Relaxed structures: R-3m KLuS2(0001) on F-43m GaAs(111)A

4 cells of KLuS2(0001) on 4 of GaAs(111)A, with [11-20] along [10-1]; the film is strained by +1.7% and +1.7% in the plane and −1.1% along its normal. The learned potential PET-MAD placed the film on the substrate, for up to three pairs of terminations. DFT then relaxed up to 6 Å on each side of the interface, with the rest of the substrate held and the rest of the film rigid, and the same atoms of each slab alone.

The interface (28 As, 28 Ga, 12 K, 12 Lu and 24 S atoms), relaxed in r2SCAN+rVV10:
104
Lattice="7.9899 0 0 3.9949 6.9194 0 0 0 57.6" pbc="T T F"
Ga 7.988 0.003 6.586
As 3.997 2.302 7.451
As 7.989 2.205 7.876
As 5.909 5.815 7.865
As 10.079 5.814 7.871
Ga 3.997 0.145 8.533
Ga 2.13 3.381 8.528
Ga 5.86 3.387 8.532
Ga 4.004 6.919 9.094
As 5.996 3.461 11.061
As 9.984 3.462 11.058
As 7.991 6.913 11.06
As 3.994 6.918 11.396
Ga 1.998 1.153 11.95
Ga 5.992 1.153 11.95
Ga 3.995 4.613 11.95
Ga 7.99 4.613 11.95
As 1.998 1.153 14.396
As 5.992 1.153 14.396
As 3.995 4.613 14.396
As 7.99 4.613 14.396
Ga 3.995 2.307 15.211
Ga 7.99 2.307 15.211
Ga 5.992 5.766 15.211
Ga 9.987 5.766 15.211
As 3.995 2.307 17.658
As 7.99 2.307 17.658
As 5.992 5.766 17.658
As 9.987 5.766 17.658
Ga 0 0 18.473
Ga 3.995 0 18.473
Ga 1.998 3.46 18.473
Ga 5.992 3.46 18.473
As 0 0 20.92
As 3.995 0 20.92
As 1.998 3.46 20.92
As 5.992 3.46 20.92
Ga 1.998 1.153 21.735
Ga 5.992 1.153 21.735
Ga 3.995 4.613 21.735
Ga 7.99 4.613 21.735
As 1.991 1.153 24.189
As 6.007 1.155 24.188
As 4.001 4.606 24.178
As 8 4.61 24.195
Ga 3.998 2.298 24.996
Ga 5.991 5.763 25.017
Ga 10.007 5.768 25.026
Ga 7.994 2.307 25.064
As 3.988 2.278 27.511
As 5.733 5.902 27.488
As 10.297 5.927 27.496
As 7.982 2.099 27.555
Ga 8.009 6.672 27.564
Ga 6.109 3.573 27.736
Ga 9.865 3.588 27.74
K 1.911 0.903 30.179
K 6.053 0.912 30.188
S 1.976 3.249 31.989
S 5.988 3.252 31.991
S 7.977 6.686 31.997
S 3.982 6.678 32.069
Lu 3.983 2.109 33.415
Lu 7.979 2.106 33.443
Lu 5.984 5.518 33.421
Lu 9.973 5.517 33.419
S 1.997 0.932 34.848
S 5.972 0.931 34.847
S 3.984 4.387 34.859
S 7.98 4.396 34.866
K 1.986 3.236 37.013
K 5.981 3.236 37.013
K 3.984 6.696 37.013
K 7.979 6.696 37.013
S 3.982 2.083 39.175
S 7.977 2.083 39.175
S 5.98 5.542 39.175
S 9.975 5.542 39.175
Lu 1.986 0.93 40.601
Lu 5.981 0.93 40.601
Lu 3.984 4.39 40.601
Lu 7.979 4.39 40.601
S 1.986 3.236 42.026
S 5.981 3.236 42.026
S 3.984 6.696 42.026
S 7.979 6.696 42.026
K 3.984 2.083 44.186
K 7.979 2.083 44.186
K 5.981 5.543 44.186
K 9.976 5.543 44.186
S 1.984 0.942 46.304
S 5.98 0.942 46.304
S 3.982 4.377 46.301
S 7.977 4.377 46.301
Lu 3.98 6.673 47.726
Lu 7.975 6.673 47.726
Lu 1.983 3.256 47.759
Lu 5.978 3.256 47.759
S 3.983 2.082 49.19
S 7.978 2.082 49.19
S 5.982 5.544 49.165
S 9.977 5.544 49.165
K 1.988 0.905 51.032
K 5.983 0.905 51.032

The strained slab of R-3m KLuS2(0001) alone (12 K, 12 Lu and 24 S atoms), relaxed in r2SCAN+rVV10:
48
Lattice="7.9899 0 0 3.9949 6.9194 0 0 0 34.56" pbc="T T F"
K 1.982 0.932 6.862
K 5.978 0.936 6.862
S 1.98 3.221 8.702
S 5.976 3.221 8.703
S 3.979 6.681 8.681
S 7.974 6.682 8.681
Lu 3.979 2.093 10.131
Lu 7.974 2.093 10.131
Lu 5.977 5.5 10.098
Lu 9.972 5.501 10.098
S 1.983 0.902 11.534
S 5.977 0.901 11.534
S 3.98 4.389 11.539
S 7.975 4.389 11.539
K 1.983 3.222 13.694
K 5.978 3.222 13.694
K 3.98 6.681 13.694
K 7.975 6.681 13.694
S 3.979 2.068 15.856
S 7.973 2.068 15.856
S 5.976 5.528 15.856
S 9.971 5.528 15.856
Lu 1.983 0.915 17.282
Lu 5.977 0.915 17.282
Lu 3.98 4.375 17.282
Lu 7.975 4.375 17.282
S 1.983 3.221 18.707
S 5.978 3.221 18.707
S 3.98 6.681 18.707
S 7.975 6.681 18.707
K 3.98 2.068 20.867
K 7.975 2.068 20.867
K 5.978 5.528 20.867
K 9.972 5.528 20.867
S 1.981 0.928 22.985
S 5.976 0.928 22.985
S 3.978 4.362 22.982
S 7.973 4.362 22.982
Lu 1.98 3.241 24.44
Lu 5.974 3.241 24.44
Lu 3.976 6.658 24.407
Lu 7.971 6.658 24.407
S 5.978 5.529 25.846
S 9.973 5.529 25.846
S 3.979 2.067 25.87
S 7.974 2.067 25.87
K 1.984 0.89 27.713
K 5.979 0.89 27.713

The interface (28 As, 28 Ga, 12 K, 12 Lu and 24 S atoms), relaxed in r2SCAN+rVV10:
104
Lattice="7.9899 0 0 3.9949 6.9194 0 0 0 60.48" pbc="T T F"
As 4.051 2.331 7.011
As 7.944 2.33 7.013
As 5.997 5.704 7.008
Ga 0.418 0.232 8.11
Ga 3.59 0.231 8.107
Ga 2.004 2.982 8.107
Ga 5.997 3.459 8.088
As 5.994 3.458 10.542
As 9.989 3.481 10.516
As 8.008 6.909 10.52
As 11.969 6.908 10.519
Ga 1.998 1.155 11.344
Ga 5.993 1.17 11.34
Ga 4.011 4.605 11.341
Ga 7.975 4.605 11.34
As 1.998 1.153 13.798
As 5.992 1.153 13.798
As 3.995 4.613 13.798
As 7.99 4.613 13.798
Ga 3.995 2.307 14.613
Ga 7.99 2.307 14.613
Ga 5.992 5.766 14.613
Ga 9.987 5.766 14.613
As 3.995 2.307 17.06
As 7.99 2.307 17.06
As 5.992 5.766 17.06
As 9.987 5.766 17.06
Ga 0 0 17.875
Ga 3.995 0 17.875
Ga 1.998 3.46 17.875
Ga 5.992 3.46 17.875
As 0 0 20.322
As 3.995 0 20.322
As 1.998 3.46 20.322
As 5.992 3.46 20.322
Ga 1.998 1.153 21.137
Ga 5.992 1.153 21.137
Ga 3.995 4.613 21.137
Ga 7.99 4.613 21.137
As 1.998 1.153 23.583
As 5.992 1.153 23.583
As 3.995 4.613 23.583
As 7.99 4.613 23.583
Ga 3.994 2.295 24.335
Ga 6.005 5.775 24.323
Ga 9.974 5.775 24.326
Ga 7.986 2.311 24.621
As 3.946 2.363 26.772
As 5.891 5.77 26.752
As 9.952 5.804 26.756
Ga 3.915 0.025 27.007
As 7.955 2.345 27.378
Ga 2.16 3.632 27.893
Ga 5.735 3.606 27.916
Ga 3.933 6.725 27.907
As 3.911 4.671 29.486
K 9.295 5.223 32.512
K 5.222 5.242 32.555
S 1.23 0.621 34.497
S 5.231 0.611 34.482
S 3.233 4.091 34.488
S 7.239 4.096 34.46
Lu 5.234 2.91 35.862
Lu 9.225 2.913 35.87
Lu 7.229 6.415 35.895
Lu 11.221 6.415 35.905
S 3.238 1.796 37.321
S 7.227 1.799 37.324
S 5.235 5.23 37.318
S 9.224 5.233 37.325
K 1.236 0.633 39.479
K 5.231 0.633 39.479
K 3.233 4.093 39.479
K 7.228 4.093 39.479
S 5.229 2.939 41.641
S 9.224 2.939 41.641
S 7.226 6.399 41.641
S 11.222 6.399 41.641
Lu 3.233 1.787 43.067
Lu 7.228 1.787 43.067
Lu 5.231 5.247 43.067
Lu 9.225 5.247 43.067
S 1.236 0.633 44.492
S 5.231 0.633 44.492
S 3.233 4.093 44.492
S 7.228 4.093 44.492
K 5.231 2.94 46.652
K 9.226 2.94 46.652
K 7.228 6.4 46.652
K 11.223 6.4 46.652
S 3.232 1.774 48.767
S 7.226 1.774 48.767
S 5.229 5.259 48.77
S 9.224 5.259 48.77
Lu 1.233 0.653 50.225
Lu 5.228 0.653 50.225
Lu 3.229 4.07 50.192
Lu 7.224 4.07 50.192
S 5.231 2.941 51.631
S 9.226 2.941 51.631
S 7.227 6.398 51.656
S 11.222 6.398 51.656
K 5.232 5.222 53.498
K 9.227 5.222 53.498
